Relaxed structures: P21/c La2Si2O7(001) on R-3m CaCN2(01-12)

2 cells of La2Si2O7(001) on 5 of CaCN2(01-12), with [100] along [01-1-1]; the film is strained by +4.8% and −0.8% in the plane and −1.7% along its normal. The learned potential PET-MAD placed the film on the substrate, for up to three pairs of terminations. DFT then relaxed up to 6 Å on each side of the interface, with the rest of the substrate held and the rest of the film rigid, and the same atoms of each slab alone.

The interface (35 C, 35 Ca, 24 La, 70 N, 84 O and 24 Si atoms), relaxed in r2SCAN+rVV10:
272
Lattice="0 5.3789 0 -18.3345 0 0 0 0 53.76" pbc="T T F"
N -16.499 1.681 7.024
N -12.832 1.681 7.024
N -9.165 1.681 7.024
N -5.499 1.681 7.024
N -1.832 1.681 7.024
C -16.498 0.521 7.388
C -12.832 0.521 7.388
C -9.165 0.521 7.388
C -5.498 0.521 7.388
C -1.831 0.521 7.388
Ca -18.331 3.148 7.465
Ca -14.664 3.148 7.465
Ca -10.997 3.148 7.465
Ca -7.33 3.148 7.465
Ca -3.663 3.148 7.465
N -16.498 4.724 7.778
N -12.831 4.724 7.778
N -9.164 4.724 7.778
N -5.497 4.724 7.778
N -1.83 4.724 7.778
N -14.668 2.965 9.866
N -11.001 2.965 9.866
N -7.334 2.965 9.866
N -3.667 2.965 9.866
N 0 2.965 9.866
C -14.667 1.831 10.326
C -11.001 1.831 10.326
C -7.334 1.831 10.326
C -3.667 1.831 10.326
C 0 1.831 10.326
Ca -16.499 4.524 10.285
Ca -12.832 4.524 10.285
Ca -9.165 4.524 10.285
Ca -5.499 4.524 10.285
Ca -1.832 4.524 10.285
N -14.667 0.696 10.788
N -11 0.696 10.788
N -7.333 0.696 10.788
N -3.666 0.696 10.788
N 0.001 0.696 10.788
N -16.501 4.2 12.746
N -12.834 4.2 12.746
N -9.167 4.2 12.746
N -5.5 4.2 12.746
N -1.833 4.2 12.746
Ca -14.668 0.379 13.23
Ca -11.001 0.379 13.23
Ca -7.334 0.379 13.23
Ca -3.667 0.379 13.23
Ca 0 0.379 13.23
C -16.501 3.069 13.23
C -12.834 3.069 13.23
C -9.167 3.069 13.23
C -5.5 3.069 13.23
C -1.833 3.069 13.23
N -16.501 1.938 13.714
N -12.834 1.938 13.714
N -9.167 1.938 13.714
N -5.5 1.938 13.714
N -1.833 1.938 13.714
N -14.668 0.071 15.665
N -11.001 0.071 15.665
N -7.334 0.071 15.665
N -3.667 0.071 15.665
N 0 0.071 15.665
Ca -16.501 1.629 16.149
Ca -12.834 1.629 16.149
Ca -9.167 1.629 16.149
Ca -5.5 1.629 16.149
Ca -1.833 1.629 16.149
C -14.668 4.319 16.149
C -11.001 4.319 16.149
C -7.334 4.319 16.149
C -3.667 4.319 16.149
C 0 4.319 16.149
N -14.668 3.188 16.633
N -11.001 3.188 16.633
N -7.334 3.188 16.633
N -3.667 3.188 16.633
N 0 3.188 16.633
N -16.501 1.321 18.584
N -12.834 1.321 18.584
N -9.167 1.321 18.584
N -5.5 1.321 18.584
N -1.833 1.321 18.584
C -16.501 0.19 19.069
C -12.834 0.19 19.069
C -9.167 0.19 19.069
C -5.5 0.19 19.069
C -1.833 0.19 19.069
Ca -14.668 2.879 19.069
Ca -11.001 2.879 19.069
Ca -7.334 2.879 19.069
Ca -3.667 2.879 19.069
Ca 0 2.879 19.069
N -16.501 4.438 19.553
N -12.834 4.438 19.553
N -9.167 4.438 19.553
N -5.5 4.438 19.553
N -1.833 4.438 19.553
N -14.697 2.552 21.517
N -10.983 2.569 21.49
N -7.321 2.603 21.516
N -3.647 2.631 21.509
N -0.015 2.577 21.499
C -3.632 1.482 21.929
Ca -5.498 4.175 21.944
C -14.668 1.409 21.965
C -11.037 1.435 21.95
C -7.312 1.463 21.977
C -0.018 1.466 22.031
Ca -12.846 4.068 21.975
Ca -1.776 4.14 22.05
Ca -16.553 4.16 21.966
Ca -9.16 4.162 21.991
N -14.638 0.265 22.409
N -11.091 0.298 22.414
N -7.302 0.326 22.436
N -3.622 0.329 22.355
N -0.019 0.361 22.56
N -16.655 3.86 24.328
N -5.357 3.929 24.373
N -9.241 3.964 24.4
N -12.783 3.734 24.514
N -1.847 3.959 24.642
Ca -3.588 0.194 24.694
C -9.233 2.77 24.73
Ca -11.008 0.117 24.782
C -16.461 2.735 24.782
C -5.38 2.78 24.788
Ca -14.733 5.239 24.799
Ca -7.382 0.081 24.933
N -9.23 1.592 25.025
C -12.869 2.622 25.032
C -1.849 2.784 25.037
Ca -18.263 0.135 25.199
N -16.255 1.625 25.252
N -5.415 1.651 25.288
N -1.855 1.62 25.409
N -12.971 1.509 25.561
O -7.152 4.35 26.884
O -15.368 4.85 26.937
La -14.755 1.844 27.621
O -18.073 4.995 27.561
La -5.713 2.686 27.684
Si -16.597 4.426 27.942
O -7.36 1.357 27.965
O -16.588 2.839 28.156
Si -7.675 5.182 28.185
O -9.188 4.917 28.601
La -1.625 4.787 29.023
O -10.692 2.39 29.122
O -1.162 2.549 29.07
O -4.028 4.077 29.067
O -13.766 3.486 29.248
O -6.596 4.572 29.336
La -11.256 4.775 29.255
O -16.044 5.132 29.363
O -13.58 0.684 29.481
O -4.76 1.21 29.469
Si -5.11 5.054 29.848
Si -14.526 4.785 29.895
Si -10.223 2.224 30.644
Si -0.924 2.259 30.638
O -1.612 0.825 31.014
O -17.7 2.344 31.094
O -8.648 2.324 31.086
O -10.904 0.839 31.195
O -11.041 3.466 31.388
O -1.779 3.454 31.376
O -4.99 4.731 31.427
La -13.323 2.245 31.472
La -4.107 2.364 31.48
O -14.458 4.549 31.484
O -6.265 1.874 32.377
O -15.409 1.802 32.451
Si -16.986 2.155 32.55
Si -7.86 2.163 32.516
La -10.591 4.964 33.277
La -1.423 4.964 33.277
O -17.672 0.928 33.366
O -8.505 0.928 33.366
O -12.606 1.038 33.544
O -3.438 1.038 33.544
O -17.211 3.494 33.477
O -8.043 3.494 33.477
O -13.072 3.595 33.619
O -3.905 3.595 33.619
La -15.196 4.927 33.726
La -6.029 4.927 33.726
Si -12.397 2.379 34.46
Si -3.23 2.379 34.46
O -10.829 2.765 34.593
O -1.661 2.765 34.593
La -17.917 2.252 35.549
La -8.75 2.252 35.549
O -9.808 5.343 35.517
O -0.641 5.343 35.517
O -15.601 0.982 35.683
O -6.434 0.982 35.683
O -13.147 2.185 35.897
O -3.98 2.185 35.897
O -15.466 3.564 35.927
O -6.299 3.564 35.927
Si -14.706 2.193 36.352
Si -5.539 2.193 36.352
Si -9.937 5.074 37.105
Si -0.77 5.074 37.105
O -9.18 3.702 37.53
O -0.013 3.702 37.53
O -11.498 5.085 37.558
O -2.331 5.085 37.558
O -18.207 0.904 37.777
O -9.04 0.904 37.777
O -14.835 1.929 37.94
O -5.668 1.929 37.94
La -15.895 5.011 37.913
La -6.727 5.011 37.913
O -13.816 4.514 38.876
O -4.649 4.514 38.876
Si -12.245 4.895 38.997
Si -3.078 4.895 38.997
La -9.453 2.337 39.732
La -0.286 2.337 39.732
O -11.574 3.675 39.836
O -2.406 3.675 39.836
O -12.024 0.855 39.913
O -2.857 0.855 39.913
O -16.607 3.779 39.981
O -7.439 3.779 39.981
O -16.135 0.963 40.092
O -6.968 0.963 40.092
La -14.048 2.303 40.18
La -4.881 2.303 40.18
Si -16.823 5.115 40.907
Si -7.656 5.115 40.907
O -9.236 0.047 41.014
O -0.069 0.047 41.014
O -10.27 2.628 41.991
O -1.103 2.628 41.991
La -11.352 5.009 41.991
La -2.185 5.009 41.991
O -13.637 3.773 42.059
O -4.47 3.773 42.059
O -13.825 1.015 42.281
O -4.658 1.015 42.281
O -16.067 4.896 42.345
O -6.9 4.896 42.345
Si -14.498 4.993 42.788
Si -5.33 4.993 42.788
Si -10.273 2.421 43.584
Si -1.106 2.421 43.584
O -11.285 1.198 44.015
O -2.118 1.198 44.015
O -18.004 1.906 44.189
O -8.837 1.906 44.189
O -10.904 3.781 44.209
O -1.737 3.781 44.209
La -13.593 2.428 44.257
La -4.426 2.428 44.257
O -14.13 4.774 44.328
O -4.962 4.774 44.328
O -15.533 2.132 45.189
O -6.366 2.132 45.189
Si -17.057 2.495 45.499
Si -7.89 2.495 45.499
O -17.338 4.075 45.565
O -8.171 4.075 45.565
La -9.797 0.041 45.731
La -0.63 0.041 45.731
O -17.797 1.683 46.689
O -8.63 1.683 46.689

The strained slab of P21/c La2Si2O7(001) alone (24 La, 84 O and 24 Si atoms), relaxed in r2SCAN+rVV10:
132
Lattice="0 5.3789 0 -18.3345 0 0 0 0 33.6" pbc="T T F"
O -15.999 0.154 6.852
O -6.832 0.155 6.851
La -14.877 1.843 7.801
La -5.709 1.844 7.801
O -16.529 3.165 7.976
O -7.362 3.165 7.975
Si -16.772 4.751 8.046
Si -7.604 4.752 8.046
O -18.294 5.162 8.317
O -9.127 5.162 8.316
O -10.541 2.505 9.182
O -1.375 2.505 9.182
O -13.726 3.514 9.278
O -4.557 3.515 9.277
La -11.067 4.842 9.266
La -1.9 4.842 9.266
O -15.842 5.314 9.369
O -6.675 5.315 9.369
O -13.394 0.711 9.509
O -4.228 0.713 9.511
Si -14.382 4.847 9.943
Si -5.215 4.847 9.942
Si -10.155 2.277 10.72
Si -0.988 2.277 10.719
O -10.818 0.873 11.23
O -1.65 0.873 11.23
O -17.75 2.376 11.158
O -8.583 2.376 11.158
La -13.281 2.269 11.546
La -4.114 2.27 11.546
O -11.002 3.492 11.464
O -1.835 3.492 11.464
O -14.349 4.619 11.533
O -5.183 4.617 11.533
O -15.415 1.834 12.459
O -6.248 1.833 12.459
Si -17 2.16 12.601
Si -7.832 2.16 12.601
La -10.579 4.963 13.35
La -1.412 4.963 13.35
O -17.661 0.927 13.438
O -8.493 0.927 13.438
O -17.199 3.493 13.549
O -8.032 3.493 13.549
O -12.594 1.037 13.617
O -3.427 1.037 13.617
O -13.06 3.594 13.691
O -3.893 3.594 13.691
La -15.184 4.927 13.798
La -6.017 4.927 13.798
Si -12.385 2.378 14.532
Si -3.218 2.378 14.532
O -10.817 2.764 14.665
O -1.65 2.764 14.665
La -17.905 2.251 15.622
La -8.738 2.251 15.622
O -9.796 5.342 15.59
O -0.629 5.342 15.59
O -15.59 0.981 15.755
O -6.423 0.981 15.755
O -13.136 2.184 15.969
O -3.968 2.184 15.969
O -15.454 3.563 15.999
O -6.287 3.563 15.999
Si -14.695 2.192 16.424
Si -5.527 2.192 16.424
Si -9.926 5.073 17.177
Si -0.758 5.073 17.177
O -9.168 3.701 17.602
O -0.001 3.701 17.602
O -11.486 5.084 17.63
O -2.319 5.084 17.63
O -18.196 0.903 17.849
O -9.029 0.903 17.849
O -14.823 1.928 18.012
O -5.656 1.928 18.012
La -15.883 5.01 17.985
La -6.716 5.01 17.985
O -13.804 4.513 18.948
O -4.637 4.513 18.948
Si -12.233 4.894 19.069
Si -3.066 4.894 19.069
La -9.442 2.336 19.805
La -0.274 2.336 19.805
O -11.562 3.674 19.908
O -2.395 3.674 19.908
O -12.012 0.854 19.985
O -2.845 0.854 19.985
O -16.595 3.778 20.054
O -7.428 3.778 20.054
O -16.124 0.963 20.165
O -6.957 0.963 20.165
La -14.036 2.302 20.252
La -4.869 2.302 20.252
Si -16.812 5.114 20.979
Si -7.645 5.114 20.979
O -9.225 0.046 21.086
O -0.058 0.046 21.086
O -10.258 2.627 22.063
O -1.091 2.627 22.063
O -13.626 3.772 22.131
O -4.458 3.772 22.131
La -11.341 5.008 22.063
La -2.174 5.008 22.063
O -13.814 1.014 22.353
O -4.646 1.014 22.353
O -16.056 4.895 22.417
O -6.889 4.895 22.417
Si -14.486 4.992 22.86
Si -5.319 4.992 22.86
Si -10.261 2.42 23.656
Si -1.094 2.42 23.656
O -11.273 1.197 24.087
O -2.106 1.197 24.087
O -17.993 1.905 24.261
O -8.825 1.905 24.261
La -13.581 2.427 24.329
La -4.414 2.427 24.329
O -10.893 3.78 24.282
O -1.726 3.78 24.282
O -14.118 4.774 24.4
O -4.951 4.774 24.4
O -15.521 2.131 25.262
O -6.354 2.131 25.262
Si -17.045 2.494 25.572
Si -7.878 2.494 25.572
O -17.326 4.074 25.637
O -8.159 4.074 25.637
La -9.786 0.04 25.804
La -0.618 0.04 25.804
O -17.785 1.682 26.761
O -8.618 1.682 26.761

The interface (35 C, 35 Ca, 24 La, 70 N, 84 O and 24 Si atoms), relaxed in r2SCAN+rVV10:
272
Lattice="0 5.3789 0 -18.3345 0 0 0 0 53.76" pbc="T T F"
N -16.499 1.681 6.707
N -12.832 1.681 6.707
N -9.165 1.681 6.707
N -5.499 1.681 6.707
N -1.832 1.681 6.707
C -16.498 0.521 7.071
C -12.832 0.521 7.071
C -9.165 0.521 7.071
C -5.498 0.521 7.071
C -1.831 0.521 7.071
Ca -18.331 3.148 7.149
Ca -14.664 3.148 7.149
Ca -10.997 3.148 7.149
Ca -7.33 3.148 7.149
Ca -3.663 3.148 7.149
N -16.498 4.724 7.462
N -12.831 4.724 7.462
N -9.164 4.724 7.462
N -5.497 4.724 7.462
N -1.83 4.724 7.462
N -14.668 2.965 9.549
N -11.001 2.965 9.549
N -7.334 2.965 9.549
N -3.667 2.965 9.549
N 0 2.965 9.549
C -14.667 1.831 10.009
C -11.001 1.831 10.009
C -7.334 1.831 10.009
C -3.667 1.831 10.009
C 0 1.831 10.009
Ca -16.499 4.524 9.968
Ca -12.832 4.524 9.968
Ca -9.165 4.524 9.968
Ca -5.499 4.524 9.968
Ca -1.832 4.524 9.968
N -14.667 0.696 10.471
N -11 0.696 10.471
N -7.333 0.696 10.471
N -3.666 0.696 10.471
N 0.001 0.696 10.471
N -16.501 4.2 12.429
N -12.834 4.2 12.429
N -9.167 4.2 12.429
N -5.5 4.2 12.429
N -1.833 4.2 12.429
Ca -14.668 0.379 12.913
Ca -11.001 0.379 12.913
Ca -7.334 0.379 12.913
Ca -3.667 0.379 12.913
Ca 0 0.379 12.913
C -16.501 3.069 12.913
C -12.834 3.069 12.913
C -9.167 3.069 12.913
C -5.5 3.069 12.913
C -1.833 3.069 12.913
N -16.501 1.938 13.397
N -12.834 1.938 13.397
N -9.167 1.938 13.397
N -5.5 1.938 13.397
N -1.833 1.938 13.397
N -14.668 0.071 15.348
N -11.001 0.071 15.348
N -7.334 0.071 15.348
N -3.667 0.071 15.348
N 0 0.071 15.348
Ca -16.501 1.629 15.832
Ca -12.834 1.629 15.832
Ca -9.167 1.629 15.832
Ca -5.5 1.629 15.832
Ca -1.833 1.629 15.832
C -14.668 4.319 15.832
C -11.001 4.319 15.832
C -7.334 4.319 15.832
C -3.667 4.319 15.832
C 0 4.319 15.832
N -14.668 3.188 16.317
N -11.001 3.188 16.317
N -7.334 3.188 16.317
N -3.667 3.188 16.317
N 0 3.188 16.317
N -16.501 1.321 18.267
N -12.834 1.321 18.267
N -9.167 1.321 18.267
N -5.5 1.321 18.267
N -1.833 1.321 18.267
C -16.501 0.19 18.752
C -12.834 0.19 18.752
C -9.167 0.19 18.752
C -5.5 0.19 18.752
C -1.833 0.19 18.752
Ca -14.668 2.879 18.752
Ca -11.001 2.879 18.752
Ca -7.334 2.879 18.752
Ca -3.667 2.879 18.752
Ca 0 2.879 18.752
N -16.501 4.438 19.236
N -12.834 4.438 19.236
N -9.167 4.438 19.236
N -5.5 4.438 19.236
N -1.833 4.438 19.236
N -11.017 2.531 21.171
N -14.664 2.575 21.212
N -7.301 2.581 21.185
N -3.654 2.627 21.186
N -0.01 2.627 21.203
C -7.36 1.425 21.583
C -18.323 1.483 21.638
Ca -5.446 4.191 21.619
C -14.669 1.44 21.687
C -10.952 1.414 21.674
C -3.661 1.495 21.672
Ca -9.188 4.04 21.657
Ca -16.482 4.147 21.667
Ca -12.824 4.153 21.674
Ca -1.866 4.183 21.723
N -7.419 0.264 21.98
N -18.299 0.336 22.078
N -14.676 0.308 22.159
N -10.887 0.296 22.178
N -3.67 0.371 22.154
N -12.694 3.898 24.044
N -5.48 4.025 24.018
N -16.581 3.871 24.175
N -1.851 4.05 24.225
Ca -7.367 0.013 24.293
C -5.64 2.854 24.344
N -9.141 3.744 24.252
Ca -0.05 0.197 24.433
C -12.726 2.717 24.411
Ca -10.973 0.067 24.585
C -16.537 2.722 24.6
C -1.824 2.858 24.561
N -5.805 1.691 24.675
Ca -14.529 5.36 24.664
Ca -3.747 0.23 24.795
N -12.758 1.552 24.752
C -9.062 2.627 24.773
N -1.796 1.68 24.87
N -16.468 1.596 25.107
N -8.972 1.512 25.288
O -14.296 4.383 26.7
O -4.796 0.206 26.804
La -6.559 1.766 27.252
La -15.728 2.651 27.42
O -4.887 3.041 27.635
O -14.055 1.405 27.89
Si -5.135 4.571 28.014
Si -14.361 5.23 28.097
O -6.774 4.87 28.218
O -15.949 4.953 28.506
O -7.908 2.188 29.224
O -13.362 4.585 29.196
O -17.178 2.338 29.26
O -4.305 4.961 29.353
La -8.916 4.767 29.481
La -18.163 4.914 29.522
O -10.894 3.485 29.564
O -1.838 3.614 29.552
O -11.056 0.593 29.834
O -1.913 0.708 29.904
Si -11.967 4.637 30.029
Si -2.866 4.775 30.079
Si -7.721 2.136 30.841
Si -16.936 2.236 30.869
O -6.163 2.232 31.284
O -15.369 2.283 31.29
O -8.45 0.779 31.365
O -17.66 0.882 31.393
O -8.573 3.397 31.454
O -17.78 3.495 31.487
La -11.015 2.162 31.637
O -12.254 4.347 31.602
O -3.112 4.42 31.645
La -1.868 2.264 31.66
O -13.085 1.672 32.655
O -3.901 1.701 32.696
Si -14.651 2.058 32.758
Si -5.473 2.056 32.767
La -17.426 4.867 33.485
La -8.259 4.867 33.485
O -15.341 0.831 33.574
O -6.173 0.831 33.574
O -14.879 3.396 33.684
O -5.712 3.396 33.684
O -10.274 0.94 33.752
O -1.107 0.94 33.752
O -10.741 3.497 33.827
O -1.573 3.497 33.827
La -12.864 4.83 33.933
La -3.697 4.83 33.933
Si -10.065 2.281 34.667
Si -0.898 2.281 34.667
O -17.664 2.668 34.8
O -8.497 2.668 34.8
O -16.643 5.245 35.725
O -7.476 5.245 35.725
La -15.585 2.155 35.757
La -6.418 2.155 35.757
O -13.27 0.884 35.89
O -4.103 0.884 35.89
O -10.815 2.088 36.104
O -1.648 2.088 36.104
O -13.134 3.467 36.135
O -3.967 3.467 36.135
Si -12.375 2.095 36.56
Si -3.207 2.095 36.56
Si -16.773 4.977 37.312
Si -7.605 4.977 37.312
O -16.015 3.604 37.737
O -6.848 3.604 37.737
O -9.166 4.987 37.765
O 0.001 4.987 37.765
O -15.876 0.807 37.984
O -6.708 0.807 37.984
O -12.503 1.832 38.148
O -3.336 1.832 38.148
La -13.563 4.914 38.12
La -4.396 4.914 38.12
O -11.484 4.417 39.083
O -2.317 4.417 39.083
Si -9.913 4.798 39.205
Si -0.746 4.798 39.205
La -16.289 2.239 39.94
La -7.122 2.239 39.94
O -9.242 3.577 40.044
O -0.075 3.577 40.044
O -9.692 0.757 40.12
O -0.525 0.757 40.12
O -14.275 3.682 40.189
O -5.108 3.682 40.189
O -13.804 0.866 40.3
O -4.636 0.866 40.3
La -11.716 2.205 40.388
La -2.549 2.205 40.388
Si -14.492 5.018 41.114
Si -5.325 5.018 41.114
O -16.072 5.328 41.221
O -6.905 5.328 41.221
O -16.879 2.615 42.23
O -7.712 2.615 42.23
La -18.103 4.835 42.231
La -8.936 4.835 42.231
O -11.361 3.67 42.385
O -2.194 3.67 42.385
O -11.56 0.906 42.494
O -2.393 0.906 42.494
O -13.789 4.799 42.58
O -4.622 4.799 42.58
Si -12.233 4.909 43.02
Si -3.066 4.909 43.02
Si -17.154 2.299 43.804
Si -7.987 2.299 43.804
O -18.17 1.033 43.967
O -9.003 1.033 43.967
O -18.122 3.518 44.301
O -8.955 3.518 44.301
La -11.027 2.287 44.356
La -1.86 2.287 44.356
O -15.758 2.035 44.574
O -6.591 2.035 44.574
O -12.018 4.796 44.632
O -2.851 4.796 44.632
O -13.183 2.033 45.396
O -4.015 2.033 45.396
Si -14.771 2.362 45.818
Si -5.604 2.362 45.818
O -14.921 3.896 46.233
O -5.754 3.896 46.233
La -13.359 5.262 46.571
La -4.192 5.262 46.571
O -14.942 1.319 47.039
O -5.775 1.319 47.039

The strained slab of P21/c La2Si2O7(001) alone (24 La, 84 O and 24 Si atoms), relaxed in r2SCAN+rVV10:
132
Lattice="0 5.3789 0 -18.3345 0 0 0 0 33.6" pbc="T T F"
O -5.018 0.395 6.7
O -14.203 4.046 6.652
La -6.582 1.84 7.196
La -15.685 2.54 7.233
O -4.959 3.181 7.415
O -14.03 1.236 7.504
Si -5.183 4.691 7.887
Si -14.328 5.09 7.881
O -15.95 4.895 8.255
O -6.793 4.947 8.28
O -7.921 2.225 9.133
O -17.09 2.3 9.135
O -13.399 4.633 9.135
O -4.219 5.006 9.157
O -1.793 3.604 9.435
La -8.935 4.785 9.409
La -18.097 4.883 9.4
O -10.918 3.495 9.466
O -11.066 0.602 9.752
O -1.839 0.696 9.796
Si -11.988 4.65 9.934
Si -2.818 4.778 9.941
Si -16.88 2.212 10.75
Si -7.712 2.152 10.748
O -6.149 2.239 11.174
O -15.316 2.275 11.176
O -8.441 0.799 11.272
O -17.597 0.855 11.274
O -8.561 3.41 11.367
O -17.734 3.469 11.363
La -11.004 2.176 11.539
La -1.838 2.265 11.539
O -12.258 4.348 11.51
O -3.103 4.418 11.503
O -13.052 1.673 12.568
O -3.876 1.702 12.576
Si -14.617 2.058 12.652
Si -5.447 2.057 12.653
La -17.398 4.867 13.373
La -8.231 4.867 13.373
O -15.313 0.832 13.462
O -6.146 0.832 13.462
O -10.246 0.941 13.641
O -1.079 0.941 13.641
O -14.851 3.397 13.573
O -5.684 3.397 13.573
O -10.713 3.498 13.715
O -1.546 3.498 13.715
La -12.837 4.831 13.822
La -3.669 4.831 13.822
Si -10.038 2.282 14.556
Si -0.871 2.282 14.556
O -17.637 2.668 14.689
O -8.47 2.668 14.689
La -15.558 2.155 15.646
La -6.391 2.155 15.646
O -16.616 5.246 15.614
O -7.449 5.246 15.614
O -13.242 0.885 15.779
O -4.075 0.885 15.779
O -10.788 2.088 15.993
O -1.621 2.088 15.993
O -13.107 3.467 16.023
O -3.939 3.467 16.023
Si -12.347 2.096 16.448
Si -3.18 2.096 16.448
Si -16.745 4.978 17.201
Si -7.578 4.978 17.201
O -15.988 3.605 17.626
O -6.821 3.605 17.626
O -18.306 4.988 17.654
O -9.139 4.988 17.654
O -15.848 0.807 17.873
O -6.681 0.807 17.873
O -12.476 1.833 18.036
O -3.309 1.833 18.036
La -13.535 4.914 18.009
La -4.368 4.914 18.009
O -11.457 4.418 18.972
O -2.289 4.418 18.972
Si -9.886 4.798 19.093
Si -0.719 4.798 19.093
La -16.261 2.24 19.828
La -7.094 2.24 19.828
O -9.214 3.578 19.932
O -0.047 3.578 19.932
O -9.665 0.758 20.009
O -0.497 0.758 20.009
O -14.247 3.682 20.077
O -5.08 3.682 20.077
O -13.776 0.867 20.189
O -4.609 0.867 20.189
La -11.689 2.206 20.276
La -2.522 2.206 20.276
Si -14.464 5.019 21.003
Si -5.297 5.019 21.003
O -16.044 5.329 21.11
O -6.877 5.329 21.11
O -16.851 2.616 22.119
O -7.684 2.616 22.119
La -18.075 4.836 22.12
La -8.908 4.836 22.12
O -11.334 3.67 22.273
O -2.166 3.67 22.273
O -11.533 0.907 22.383
O -2.366 0.907 22.383
O -13.761 4.8 22.469
O -4.594 4.8 22.469
Si -12.206 4.91 22.909
Si -3.038 4.91 22.909
Si -17.127 2.3 23.692
Si -7.96 2.3 23.692
O -18.143 1.034 23.856
O -8.975 1.034 23.856
La -11 2.288 24.244
La -1.832 2.288 24.244
O -18.095 3.518 24.19
O -8.927 3.518 24.19
O -15.73 2.036 24.462
O -6.563 2.036 24.462
O -11.991 4.796 24.52
O -2.823 4.796 24.52
O -13.155 2.033 25.285
O -3.988 2.033 25.285
Si -14.743 2.362 25.707
Si -5.576 2.362 25.707
O -14.894 3.896 26.121
O -5.726 3.896 26.121
La -13.332 5.263 26.46
La -4.164 5.263 26.46
O -14.915 1.32 26.928
O -5.747 1.32 26.928
